Relaxed structures: P2/c ZnWO4(110) on Cmc21 BaMgF4(010)

2 cells of ZnWO4(110) on 3 of BaMgF4(010), with [1-10] along [10-1]; the film is strained by +2.2% and −3.8% in the plane and +1.9% along its normal. The learned potential PET-MAD placed the film on the substrate, for up to three pairs of terminations. DFT then relaxed up to 6 Å on each side of the interface, with the rest of the substrate held and the rest of the film rigid, and the same atoms of each slab alone.

The interface (18 Ba, 72 F, 18 Mg, 80 O, 20 W and 20 Zn atoms), relaxed in r2SCAN+rVV10:
228
Lattice="4.1085 5.7646 0 -8.217 5.7646 0 0 0 53.76" pbc="T T F"
F -2.054 4.315 7.087
F 2.054 4.315 7.087
F -2.054 10.079 7.087
F -6.163 7.196 7.462
F -2.054 7.196 7.462
F 2.054 7.196 7.462
Ba -4.111 2.891 7.951
Ba -0.003 2.891 7.951
Ba -4.111 8.656 7.951
Mg -6.162 5.606 8.528
Mg -2.054 5.606 8.528
Mg 2.055 5.606 8.528
F -4.109 5.572 8.699
F 0 5.572 8.699
F -4.109 11.337 8.699
F -2.055 3.886 9.609
F 2.054 3.886 9.609
F -2.055 9.651 9.609
F -6.163 6.726 10.16
F -2.054 6.726 10.16
F 2.054 6.726 10.16
F 0.001 2.664 10.989
F -4.108 8.429 10.989
F 0.001 8.429 10.989
Mg -2.053 2.69 11.132
Mg -6.161 8.455 11.132
Mg -2.053 8.455 11.132
Ba -4.109 5.752 11.96
Ba 0 5.752 11.96
Ba -4.109 11.516 11.96
F -2.054 4.199 12.318
F 2.054 4.199 12.318
F -2.054 9.963 12.318
F -2.054 1.515 12.686
F -6.163 7.279 12.686
F -2.054 7.279 12.686
F -4.108 4.397 14.208
F 0 4.397 14.208
F -4.109 10.162 14.208
F 0 1.317 14.577
F -4.108 7.081 14.577
F 0 7.081 14.577
Ba -2.054 2.869 14.935
Ba -6.163 8.634 14.935
Ba -2.054 8.634 14.935
Mg -4.109 5.569 15.761
Mg 0 5.569 15.761
Mg -4.109 11.334 15.761
F -6.163 5.54 15.885
F -2.054 5.54 15.885
F 2.054 5.54 15.885
F -4.109 3.819 16.691
F 0 3.819 16.691
F -4.109 9.584 16.691
F 0 0.937 17.326
F -4.108 6.702 17.326
F 0 6.702 17.326
F -2.054 2.657 18.132
F -6.163 8.422 18.132
F -2.054 8.422 18.132
Mg 0 2.687 18.256
Mg -4.108 8.452 18.256
Mg 0 8.452 18.256
Ba -6.163 5.752 19.082
Ba -2.054 5.752 19.082
Ba 2.054 5.752 19.082
F -4.108 4.199 19.441
F 0 4.199 19.441
F -4.108 9.963 19.441
F 0 1.515 19.809
F -4.108 7.279 19.809
F 0 7.279 19.809
F -6.163 4.397 21.331
F -2.054 4.397 21.331
F 2.054 4.397 21.331
F -6.163 7.081 21.699
F -2.054 7.081 21.699
F 2.054 7.081 21.699
Ba -4.097 8.625 22.04
Ba -0.015 2.857 22.077
Ba 0 8.63 22.088
Mg 2.066 5.575 22.843
F -4.118 5.519 22.906
Mg -6.113 5.575 22.9
Mg -2.113 5.587 22.914
F 0.002 5.551 23.02
F -4.082 11.33 22.968
F -2.161 9.557 23.809
F -1.991 3.897 23.926
F 2.115 3.92 23.96
F 2.128 6.798 24.305
F -2.159 6.715 24.518
F -6.113 6.795 24.457
F 0.032 8.291 25.052
F -0.005 2.747 25.311
Mg -2.115 2.659 25.463
Mg -6.183 8.448 25.528
Mg -1.916 8.503 25.454
F -4.089 8.436 25.552
Ba -4.129 11.368 25.815
Ba 0.033 5.572 25.862
F -5.928 4.416 26.371
F -2.188 4.166 26.737
F 2.087 4.199 26.683
F 2.039 7.042 26.793
Ba -4.053 6.067 26.883
F -1.705 7.342 27.015
F -6.515 7.199 27.057
O -3.807 11.155 28.434
O -3.763 2.769 28.525
O -0.687 5.426 28.504
O -4.72 8.174 28.573
Zn -2.106 3.915 28.85
Zn -6.568 6.873 29.044
W -0.516 7.103 29.21
W -4.621 9.798 29.3
O -1.177 2.425 29.645
O -5.304 5.417 29.576
O 1.95 4.503 29.694
O -2.148 7.525 29.703
O -2.884 4.857 30.737
O 0.408 6.789 30.706
O 1.2 1.945 30.774
O -3.67 9.648 30.799
W -4.673 5.077 31.206
W -0.616 2.157 31.291
Zn 1.379 5.105 31.463
Zn -2.687 7.985 31.52
O -0.937 9.111 31.546
O 3.138 6.181 31.58
O -4.423 7.041 31.643
O -0.333 4.15 31.651
O -6.225 5.643 32.336
O -2.141 2.759 32.367
O 2.57 3.611 32.494
O -1.516 6.52 32.5
Zn 0.18 7.725 32.641
W -1.828 4.765 32.742
W -5.938 7.623 32.74
Zn -3.911 10.6 32.666
O 0.462 2.02 33.185
O -3.633 4.925 33.171
O 1.121 5.931 33.383
O -2.99 8.818 33.388
O -1.132 4.454 34.344
O -5.241 7.336 34.344
O 3.645 5.439 34.501
O -0.463 8.322 34.501
Zn -0.189 2.68 35.028
Zn -4.297 5.562 35.028
W 1.837 5.601 34.971
W -2.271 8.483 34.971
O 1.496 3.85 35.247
O -2.612 6.732 35.247
O -1.971 1.839 35.303
O -6.079 4.721 35.303
O -3.131 4.203 36.126
O 0.335 6.215 36.072
O -7.24 7.086 36.126
O -3.773 9.097 36.072
Zn -1.448 5.373 36.347
Zn -5.556 8.255 36.347
W -3.474 2.453 36.404
W -7.582 5.336 36.404
O 2.937 5.497 36.874
O -1.172 8.379 36.874
O -0.502 3.598 37.029
O -4.611 6.48 37.029
O -2.802 2.152 38.017
O -6.911 5.034 38.017
O 1.975 3.138 38.173
O -2.133 6.02 38.173
W 0.167 3.299 38.644
W -3.941 6.181 38.644
Zn 2.25 6.143 38.7
Zn -1.859 9.025 38.7
O -0.173 1.548 38.92
O -4.282 4.431 38.92
O 0.468 5.302 38.976
O -3.64 8.184 38.976
O -1.335 3.913 39.744
O -5.443 6.795 39.744
O -0.692 7.666 39.799
O -4.801 10.549 39.799
Zn -3.117 3.071 40.02
Zn -7.226 5.954 40.02
W -1.035 5.916 40.076
W -5.143 8.799 40.076
O 1.267 3.196 40.547
O -2.842 6.078 40.547
O 1.936 7.061 40.701
O -2.172 9.943 40.701
O -0.323 5.59 41.668
O -4.432 8.472 41.668
O 0.322 0.835 41.849
O -3.786 3.718 41.849
W 2.633 6.774 42.303
W -1.475 9.656 42.303
Zn 0.616 3.829 42.399
Zn -3.492 6.711 42.399
O 2.335 5.022 42.581
O -1.773 7.904 42.581
O -1.167 2.991 42.692
O -5.275 5.873 42.692
O -2.356 5.322 43.431
O 1.114 7.381 43.396
O -6.464 8.205 43.431
O -2.994 10.264 43.396
Zn -0.613 6.432 43.597
Zn -4.721 9.314 43.597
W -2.713 3.594 43.78
W -6.822 6.476 43.78
O -0.404 0.926 44.291
O -4.512 3.808 44.291
O 0.423 4.79 44.329
O -3.685 7.672 44.329
O -2.092 3.315 45.398
O -6.201 6.197 45.398
O -1.24 6.722 45.45
O -5.349 9.604 45.45
W 1.3 4.512 45.858
W -2.808 7.394 45.858
Zn -1.045 1.786 46.022
Zn -5.153 4.668 46.022
O 1.772 6.102 46.593
O -2.337 8.985 46.593
O 0.352 3.205 46.667
O -3.756 6.088 46.667

The strained slab of P2/c ZnWO4(110) alone (80 O, 20 W and 20 Zn atoms), relaxed in r2SCAN+rVV10:
120
Lattice="4.1085 5.7646 0 -8.217 5.7646 0 0 0 32" pbc="T T F"
O 0.456 8.293 6.837
O -3.652 11.176 6.837
O -0.963 5.399 6.92
O -5.071 8.281 6.92
Zn -2.267 3.959 7.502
Zn -6.375 6.842 7.502
W -0.493 6.992 7.658
W -4.601 9.874 7.658
O -1.219 2.434 8.14
O 2.049 4.782 8.076
O -5.327 5.316 8.141
O -2.06 7.664 8.076
O 1.211 1.946 9.246
O -2.897 4.829 9.246
O 0.386 6.72 9.185
O -3.722 9.603 9.185
W -0.594 2.151 9.758
W -4.703 5.033 9.758
Zn 1.417 5.076 9.93
Zn -2.691 7.958 9.93
O -0.316 4.141 10.124
O 3.163 6.183 10.088
O -4.424 7.023 10.124
O -0.946 9.065 10.088
O -2.134 2.75 10.845
O -6.242 5.633 10.845
O 2.576 3.617 10.952
O -1.532 6.499 10.952
Zn 0.19 7.686 11.133
Zn -3.919 10.568 11.133
W -1.824 4.744 11.218
W -5.933 7.626 11.218
O 0.48 2.03 11.672
O -3.628 4.912 11.672
O 1.121 5.923 11.859
O -2.988 8.805 11.859
O -1.129 4.45 12.822
O -5.238 7.333 12.822
O 3.648 5.436 12.978
O -0.46 8.318 12.978
W 1.84 5.597 13.449
W -2.268 8.48 13.449
Zn -0.186 2.677 13.505
Zn -4.294 5.559 13.505
O 1.499 3.847 13.725
O -2.609 6.729 13.725
O -1.968 1.835 13.781
O -6.076 4.718 13.781
O 0.338 6.211 14.549
O -3.771 9.094 14.549
O -3.128 4.2 14.604
O -7.237 7.082 14.604
Zn -1.445 5.37 14.825
Zn -5.553 8.252 14.825
W -3.471 2.45 14.881
W -7.579 5.332 14.881
O 2.939 5.494 15.352
O -1.169 8.376 15.352
O -0.499 3.595 15.506
O -4.608 6.477 15.506
O -2.799 2.149 16.494
O -6.908 5.031 16.494
O 1.978 3.134 16.651
O -2.13 6.017 16.651
W 0.17 3.296 17.121
W -3.938 6.178 17.121
Zn 2.253 6.14 17.178
Zn -1.856 9.022 17.178
O -0.171 1.545 17.397
O -4.279 4.428 17.397
O 0.471 5.298 17.453
O -3.638 8.181 17.453
O -1.332 3.91 18.222
O -5.44 6.792 18.222
O -0.69 7.663 18.276
O -4.798 10.545 18.276
Zn -3.114 3.068 18.497
Zn -7.223 5.95 18.497
W -1.032 5.913 18.554
W -5.141 8.796 18.554
O 1.27 3.192 19.024
O -2.839 6.074 19.024
O 1.939 7.058 19.178
O -2.169 9.94 19.178
O -0.321 5.586 20.146
O -4.429 8.469 20.146
O 0.325 0.832 20.327
O -3.784 3.714 20.327
W 2.636 6.771 20.78
W -1.472 9.653 20.78
Zn 0.619 3.826 20.876
Zn -3.489 6.708 20.876
O 2.338 5.019 21.059
O -1.77 7.901 21.059
O -1.164 2.988 21.17
O -5.272 5.87 21.17
O -2.353 5.319 21.908
O 1.117 7.378 21.873
O -6.462 8.201 21.908
O -2.992 10.26 21.873
Zn -0.61 6.429 22.075
Zn -4.718 9.311 22.075
W -2.71 3.591 22.258
W -6.819 6.473 22.258
O -0.401 0.923 22.768
O -4.509 3.805 22.768
O 0.426 4.787 22.806
O -3.683 7.669 22.806
O -2.089 3.312 23.875
O -6.198 6.194 23.875
O -1.237 6.719 23.927
O -5.346 9.601 23.927
W 1.303 4.508 24.335
W -2.805 7.391 24.335
Zn -1.042 1.783 24.499
Zn -5.15 4.665 24.499
O 0.355 3.202 25.144
O -3.753 6.084 25.144
O 1.775 6.099 25.071
O -2.334 8.981 25.071

The interface (18 Ba, 72 F, 18 Mg, 80 O, 20 W and 20 Zn atoms), relaxed in r2SCAN+rVV10:
228
Lattice="4.1085 5.7646 0 -8.217 5.7646 0 0 0 56" pbc="T T F"
F -2.054 4.315 7.558
F 2.054 4.315 7.558
F -2.054 10.079 7.558
F -6.163 7.196 7.933
F -2.054 7.196 7.933
F 2.054 7.196 7.933
Ba -4.111 2.891 8.422
Ba -0.003 2.891 8.422
Ba -4.111 8.656 8.422
Mg -6.162 5.606 8.999
Mg -2.054 5.606 8.999
Mg 2.055 5.606 8.999
F -4.109 5.572 9.169
F 0 5.572 9.169
F -4.109 11.337 9.169
F -2.055 3.886 10.079
F 2.054 3.886 10.079
F -2.055 9.651 10.079
F -6.163 6.726 10.631
F -2.054 6.726 10.631
F 2.054 6.726 10.631
F 0.001 2.664 11.46
F -4.108 8.429 11.46
F 0.001 8.429 11.46
Mg -2.053 2.69 11.602
Mg -6.161 8.455 11.602
Mg -2.053 8.455 11.602
Ba -4.109 5.752 12.431
Ba 0 5.752 12.431
Ba -4.109 11.516 12.431
F -2.054 4.199 12.789
F 2.054 4.199 12.789
F -2.054 9.963 12.789
F -2.054 1.515 13.157
F -6.163 7.279 13.157
F -2.054 7.279 13.157
F -4.108 4.397 14.679
F 0 4.397 14.679
F -4.109 10.162 14.679
F 0 1.317 15.047
F -4.108 7.081 15.047
F 0 7.081 15.047
Ba -2.054 2.869 15.406
Ba -6.163 8.634 15.406
Ba -2.054 8.634 15.406
Mg -4.109 5.569 16.232
Mg 0 5.569 16.232
Mg -4.109 11.334 16.232
F -6.163 5.54 16.356
F -2.054 5.54 16.356
F 2.054 5.54 16.356
F -4.109 3.819 17.162
F 0 3.819 17.162
F -4.109 9.584 17.162
F 0 0.937 17.797
F -4.108 6.702 17.797
F 0 6.702 17.797
F -2.054 2.657 18.603
F -6.163 8.422 18.603
F -2.054 8.422 18.603
Mg 0 2.687 18.727
Mg -4.108 8.452 18.727
Mg 0 8.452 18.727
Ba -6.163 5.752 19.553
Ba -2.054 5.752 19.553
Ba 2.054 5.752 19.553
F -4.108 4.199 19.911
F 0 4.199 19.911
F -4.108 9.963 19.911
F 0 1.515 20.28
F -4.108 7.279 20.28
F 0 7.279 20.28
F -6.163 4.397 21.802
F -2.054 4.397 21.802
F 2.054 4.397 21.802
F -6.163 7.081 22.17
F -2.054 7.081 22.17
F 2.054 7.081 22.17
Ba -4.114 8.63 22.546
Ba -0.001 2.861 22.562
Ba 0.008 8.616 22.552
Mg -6.146 5.574 23.332
F -0.006 5.521 23.412
Mg -2.018 5.577 23.368
Mg 2.007 5.579 23.36
F -4.093 5.554 23.502
F -4.108 11.34 23.473
F -2.107 3.854 24.348
F 2.116 3.866 24.343
F -2.048 9.644 24.379
F -6.113 6.773 24.846
F -1.987 6.766 24.918
F 1.951 6.769 24.902
F 0.023 2.618 25.637
F -4.115 8.456 25.772
F 0.009 8.481 25.89
Mg -1.975 2.737 25.969
Mg -2.085 8.448 26.006
Mg -6.182 8.466 25.962
Ba -4.101 11.424 26.295
Ba -4.124 5.663 26.415
Ba 0.06 5.964 26.959
F -1.954 4.319 27.078
F 1.976 4.277 27.056
F -2.05 10.03 27.066
F -1.828 1.468 27.42
F -6.167 7.156 27.389
F -2.251 7.14 27.465
O -0.151 8.336 28.795
O -4.179 11.152 28.911
O 1.459 5.759 30.021
O -2.649 8.693 30.072
W -0.866 8.541 30.318
W 3.239 5.638 30.381
O -0.439 1.666 30.731
O -4.536 4.568 30.691
O -1.202 6.525 30.724
Zn 1.154 2.836 30.849
O -5.323 9.408 30.807
Zn -2.95 5.746 30.876
O -0.137 4.193 31.548
O 0.669 7.886 31.498
O -4.24 7.07 31.578
O -3.448 10.774 31.576
Zn -1.652 2.842 31.922
Zn -5.755 5.723 31.921
W 0.369 5.942 31.864
W -3.723 8.818 31.895
O 2.103 5.724 32.451
O -1.991 8.591 32.476
O -2.613 4.67 32.598
O -6.721 7.555 32.602
O -0.375 6.203 33.466
O -4.468 9.076 33.506
O -0.996 2.273 33.726
O -5.104 5.152 33.726
W 0.813 2.111 34.212
W -3.297 4.99 34.213
Zn 2.834 5.027 34.204
Zn -1.275 7.913 34.217
O -3.601 2.988 34.539
O 1.122 3.866 34.46
O -7.712 5.873 34.543
O -2.982 6.741 34.467
O -1.791 4.379 35.287
O 1.675 6.39 35.341
O -5.9 7.262 35.287
O -2.434 9.273 35.341
W -2.091 2.376 35.619
Zn -0.009 5.221 35.562
W -6.2 5.258 35.619
Zn -4.117 8.103 35.562
O -0.284 2.214 36.089
O -4.393 5.097 36.089
O -0.954 6.996 36.244
O -5.062 9.878 36.244
O -2.763 2.677 37.232
O -6.871 5.559 37.232
O 0.677 4.574 37.388
O -3.432 7.456 37.388
Zn 0.402 1.568 37.915
W 2.485 4.412 37.859
Zn -3.706 4.451 37.915
W -1.624 7.295 37.859
O 2.826 6.163 38.135
O -1.283 9.045 38.135
O -1.924 5.292 38.191
O -6.033 8.174 38.191
O -0.764 2.927 39.014
O -4.872 5.81 39.014
O -0.122 6.681 38.959
O -4.23 9.563 38.959
Zn -2.448 1.758 39.235
Zn -6.556 4.64 39.235
W -0.422 4.677 39.291
W -4.53 7.56 39.291
O 1.385 4.516 39.762
O -2.723 7.398 39.762
O -3.393 3.533 39.916
O -7.501 6.415 39.916
O -1.093 4.979 40.905
O -5.202 7.861 40.905
O 2.346 6.875 41.061
O -1.762 9.758 41.061
W 0.046 0.949 41.532
W -4.062 3.832 41.532
Zn 2.072 3.87 41.588
Zn -2.037 6.752 41.588
O 0.387 2.7 41.808
O -3.722 5.582 41.808
O -0.255 7.594 41.864
O -4.363 10.476 41.864
O -2.551 3.216 42.605
O -6.659 6.098 42.605
O 0.943 5.23 42.682
O -3.166 8.112 42.682
Zn -0.764 4.057 42.94
Zn -4.872 6.939 42.94
W 1.252 6.982 42.931
W -2.857 9.865 42.931
O -1.05 1.053 43.425
O -5.159 3.935 43.425
O -1.68 5.747 43.677
O -5.789 8.629 43.677
O 0.564 7.306 44.543
O -3.545 10.189 44.543
O -0.043 3.361 44.675
O -4.151 6.243 44.675
Zn -0.413 0.496 45.233
Zn -4.522 3.379 45.233
W 1.677 3.137 45.279
W -2.432 6.019 45.279
O 2.196 4.887 45.586
O -1.912 7.769 45.586
O -2.731 4.073 45.663
O -6.839 6.956 45.663
Zn 0.891 6.224 46.231
Zn -3.218 9.106 46.231
O -1.634 1.639 46.443
O -5.743 4.521 46.443
O -0.848 5.434 46.407
O -4.956 8.317 46.407
W -1.201 3.433 46.846
W -5.31 6.315 46.846
O 0.588 3.299 47.101
O -3.521 6.181 47.101
O -1.87 3.591 48.389
O -5.979 6.474 48.389

The strained slab of P2/c ZnWO4(110) alone (80 O, 20 W and 20 Zn atoms), relaxed in r2SCAN+rVV10:
120
Lattice="4.1085 5.7646 0 -8.217 5.7646 0 0 0 33.6" pbc="T T F"
O -0.175 8.353 6.986
O -4.284 11.236 6.986
O 1.478 5.788 8.267
O -2.63 8.671 8.267
W 3.265 5.647 8.528
W -0.843 8.53 8.528
O -0.405 1.674 8.921
O -4.514 4.557 8.921
O -1.189 6.532 8.971
O -5.298 9.414 8.971
Zn 1.175 2.86 9.128
Zn -2.933 5.742 9.128
O 0.695 7.893 9.715
O -3.414 10.776 9.715
O -0.123 4.2 9.787
O -4.231 7.083 9.787
Zn -1.624 2.831 10.14
Zn -5.733 5.713 10.14
W 0.399 5.95 10.093
W -3.709 8.832 10.093
O 2.119 5.724 10.694
O -1.99 8.606 10.694
O -2.6 4.665 10.833
O -6.708 7.548 10.833
O -0.359 6.217 11.694
O -4.467 9.099 11.694
O -0.987 2.269 11.952
O -5.095 5.151 11.952
W 0.821 2.107 12.443
W -3.288 4.989 12.443
Zn 2.841 5.029 12.431
Zn -1.267 7.911 12.431
O 1.129 3.861 12.69
O -2.98 6.743 12.69
O -3.592 2.985 12.766
O -7.701 5.867 12.766
O -1.782 4.377 13.513
O -5.891 7.259 13.513
O 1.684 6.388 13.567
O -2.425 9.27 13.567
W -2.082 2.373 13.845
Zn 0 5.218 13.788
W -6.191 5.255 13.845
Zn -4.108 8.101 13.788
O -0.275 2.212 14.315
O -4.384 5.094 14.315
O -0.945 6.993 14.469
O -5.053 9.875 14.469
O -2.754 2.674 15.458
O -6.862 5.557 15.458
O 0.686 4.571 15.614
O -3.423 7.453 15.614
Zn 0.411 1.565 16.141
Zn -3.697 4.448 16.141
W 2.494 4.41 16.085
W -1.615 7.292 16.085
O -1.915 5.289 16.417
O 2.835 6.16 16.361
O -6.024 8.172 16.417
O -1.274 9.043 16.361
O -0.755 2.925 17.24
O -4.863 5.807 17.24
O -0.113 6.678 17.185
O -4.221 9.56 17.185
Zn -2.438 1.755 17.461
Zn -6.547 4.637 17.461
W -0.412 4.675 17.517
W -4.521 7.557 17.517
O 1.394 4.513 17.988
O -2.714 7.396 17.988
O -3.384 3.53 18.142
O -7.492 6.412 18.142
O -1.084 4.976 19.131
O -5.192 7.858 19.131
O 2.355 6.873 19.287
O -1.753 9.755 19.287
W 0.055 0.947 19.757
W -4.053 3.829 19.757
Zn 2.081 3.867 19.814
Zn -2.027 6.749 19.814
O 0.396 2.697 20.034
O -3.712 5.58 20.034
O -0.246 7.591 20.09
O -4.354 10.473 20.09
O -2.542 3.213 20.831
O -6.65 6.095 20.831
O 0.952 5.227 20.908
O -3.156 8.109 20.908
Zn -0.755 4.054 21.166
Zn -4.863 6.936 21.166
W 1.261 6.98 21.157
W -2.848 9.862 21.157
O -1.041 1.05 21.651
O -5.149 3.933 21.651
O -1.671 5.744 21.902
O -5.78 8.627 21.902
O 0.573 7.304 22.769
O -3.536 10.186 22.769
O -0.034 3.358 22.9
O -4.142 6.24 22.9
Zn -0.404 0.494 23.459
W 1.686 3.134 23.505
Zn -4.513 3.376 23.459
W -2.422 6.016 23.505
O 2.205 4.884 23.812
O -1.903 7.766 23.812
O -2.722 4.071 23.889
O -6.83 6.953 23.889
Zn 0.9 6.221 24.456
Zn -3.209 9.103 24.456
O -0.839 5.431 24.633
O -4.947 8.314 24.633
O -1.625 1.636 24.668
O -5.734 4.518 24.668
W -1.192 3.43 25.072
W -5.301 6.312 25.072
O 0.597 3.296 25.327
O -3.512 6.178 25.327
O -1.861 3.589 26.615
O -5.97 6.471 26.615
